Relaxed structures: Sc2ZrAs2S2

In Sc2ZrAs2S2, one S atom in 8 (next to 2 Sc and 2 Zr) was replaced by N or Se. All runs used one cell of 28 atoms, in which the atoms and the lattice relaxed.

N substituting for S (next to 2 Sc and 2 Zr) in Sc2ZrAs2S2 (Pmmm), 1 in 8, relaxed in PBEsol (Quantum ESPRESSO):
28
Lattice="5.13 5.2658 5.3267 -5.13 5.2658 -5.3267 -5.13 -5.2658 5.3267" pbc="T T T"
N -5.132 5.262 -4.962
Sc -5.132 5.262 -2.739
S -5.132 2.602 -2.577
S -5.132 5.262 -0.125
Zr -8.248 -0.004 0.041
Zr -2.016 -0.004 0.041
As -2.457 2.621 0.001
Zr -2.503 5.262 -0.011
S -0.002 5.262 0
As -2.457 7.903 0.001
Sc -5.132 5.262 2.297
Sc -5.132 -0.004 2.422
S -5.132 2.637 2.586
As -7.699 -0.004 2.651
As -2.566 -0.004 2.651
Sc -2.565 2.638 2.663
Sc 2.561 2.638 2.663
As -2.606 5.262 2.695
Sc -2.565 7.886 2.663
Sc 2.561 7.886 2.663
S -0.002 2.657 2.75
Sc -0.002 5.262 2.858
As -2.677 -2.645 5.328
Zr -2.631 -0.004 5.316
As -2.677 2.637 5.328
S -0.002 5.262 5.316
S -0.002 2.621 7.913
As -2.528 -0.004 8.021

Se substituting for S (next to 2 Sc and 2 Zr) in Sc2ZrAs2S2 (Pmmm), 1 in 8, relaxed in PBEsol (Quantum ESPRESSO):
{"group": "Immm", "cell": {"a": 10.393, "b": 10.526, "c": 10.642}, "sites": [["As", "8m", 0.2497, 0.5, 0.2498], ["As", "8n", 0.2496, 0.2499, 0], ["S", "2b", 0, 0.5, 0.5], ["S", "2c", 0, 0, 0.5], ["S", "2d", 0, 0.5, 0], ["S", "8l", 0, 0.25, 0.2511], ["Sc", "4i", 0, 0, 0.258], ["Sc", "4j", 0, 0.5, 0.2479], ["Sc", "8k", 0.25, 0.25, 0.25], ["Se", "2a", 0, 0, 0], ["Zr", "4e", 0.2435, 0.5, 0.5], ["Zr", "4f", 0.2481, 0.5, 0]]}
